Relaxed structures: Im-3m Fe(100) on Fm-3m Ba2MgWO6(100)

4 cells of Fe(100) on 1 of Ba2MgWO6(100), with [010] along [011]; the film is strained by +0.0% and +0.0% in the plane and +0.0% along its normal. The learned potential PET-MAD placed the film on the substrate, for up to three pairs of terminations. DFT then relaxed up to 6 Å on each side of the interface, with the rest of the substrate held and the rest of the film rigid, and the same atoms of each slab alone.

The interface (Ba10Fe36Mg5O30W5), relaxed in r2SCAN+rVV10:
86
Lattice="5.7104 0 0 0 5.7104 0 0 0 44.8" pbc="T T F"
O 5.702 5.709 6.608
Ba 2.865 0.004 6.792
Ba 0.002 2.854 6.791
O 2.856 2.852 6.82
Mg 0 0 8.652
O 1.496 1.495 8.745
O 4.215 1.493 8.747
O 1.496 4.214 8.744
O 4.217 4.213 8.744
W 2.856 2.856 8.751
O 2.856 2.855 10.683
Ba 2.857 0.002 10.778
Ba 0 2.856 10.779
O 0.001 5.708 10.871
W 0 0 12.793
O 1.365 1.365 12.793
O 4.346 1.365 12.793
Mg 2.855 2.855 12.793
O 1.365 4.346 12.793
O 4.346 4.346 12.793
O 0 0 14.723
Ba 2.855 0 14.812
Ba 0 2.855 14.812
O 2.855 2.855 14.901
Mg 0 0 16.831
O 1.49 1.49 16.831
O 4.22 1.49 16.831
W 2.855 2.855 16.831
O 1.49 4.22 16.831
O 4.22 4.22 16.831
Ba 2.855 0 18.85
Ba 0 2.855 18.85
O 2.855 2.855 18.761
O 0 0 18.939
W 0 0 20.853
O 1.362 1.362 20.87
O 4.348 1.362 20.87
Mg 2.855 2.855 20.909
O 1.362 4.348 20.87
O 4.348 4.348 20.87
O 0 0 22.784
Ba 2.855 0 22.911
Ba 0 2.856 22.911
O 2.856 2.856 23.028
Mg 0 0.001 24.752
O 1.458 1.458 24.908
O 4.253 1.458 24.908
O 1.458 4.253 24.908
O 4.253 4.253 24.908
W 2.856 2.856 25.026
Fe 1.435 1.435 26.821
Fe 4.277 1.435 26.821
Fe 1.435 4.277 26.821
Fe 4.277 4.277 26.821
Fe 0.001 0.001 28.212
Fe 2.856 2.856 28.244
Fe 2.856 0.001 28.256
Fe 0.001 2.856 28.256
Fe 1.43 1.43 29.659
Fe 4.283 1.43 29.658
Fe 1.43 4.283 29.659
Fe 4.283 4.283 29.658
Fe 0.001 0.001 31.096
Fe 2.856 0.001 31.097
Fe 0.001 2.856 31.097
Fe 2.856 2.856 31.104
Fe 1.429 1.429 32.52
Fe 4.284 1.429 32.52
Fe 1.429 4.284 32.52
Fe 4.284 4.284 32.52
Fe 0.001 0.001 33.947
Fe 2.856 0.001 33.947
Fe 0.001 2.856 33.947
Fe 2.856 2.856 33.947
Fe 1.429 1.429 35.374
Fe 4.284 1.429 35.374
Fe 1.429 4.284 35.374
Fe 4.284 4.284 35.374
Fe 0.001 0.001 36.802
Fe 2.856 0.001 36.802
Fe 0.001 2.856 36.802
Fe 2.856 2.856 36.802
Fe 1.429 1.429 38.229
Fe 4.284 1.429 38.229
Fe 1.429 4.284 38.229
Fe 4.284 4.284 38.229

The strained slab of Im-3m Fe(100) alone (Fe36), relaxed in r2SCAN+rVV10:
36
Lattice="5.7104 0 0 0 5.7104 0 0 0 25.6" pbc="T T F"
Fe 1.43 1.428 7.13
Fe 4.285 1.428 7.13
Fe 1.43 4.283 7.13
Fe 4.285 4.283 7.13
Fe 0.002 0.001 8.489
Fe 2.857 0.001 8.489
Fe 0.002 2.856 8.489
Fe 2.857 2.856 8.489
Fe 1.43 1.428 9.942
Fe 4.285 1.428 9.942
Fe 1.43 4.284 9.942
Fe 4.285 4.284 9.942
Fe 0.002 0.001 11.373
Fe 2.857 0.001 11.373
Fe 0.002 2.856 11.373
Fe 2.857 2.856 11.373
Fe 1.43 1.429 12.8
Fe 4.285 1.429 12.8
Fe 1.43 4.284 12.8
Fe 4.285 4.284 12.8
Fe 0.002 0.001 14.227
Fe 2.857 0.001 14.227
Fe 0.002 2.856 14.227
Fe 2.857 2.856 14.227
Fe 1.43 1.429 15.655
Fe 4.285 1.429 15.655
Fe 1.43 4.284 15.655
Fe 4.285 4.284 15.655
Fe 0.002 0.001 17.082
Fe 2.857 0.001 17.082
Fe 0.002 2.856 17.082
Fe 2.857 2.856 17.082
Fe 1.43 1.429 18.509
Fe 4.285 1.429 18.509
Fe 1.43 4.284 18.509
Fe 4.285 4.284 18.509
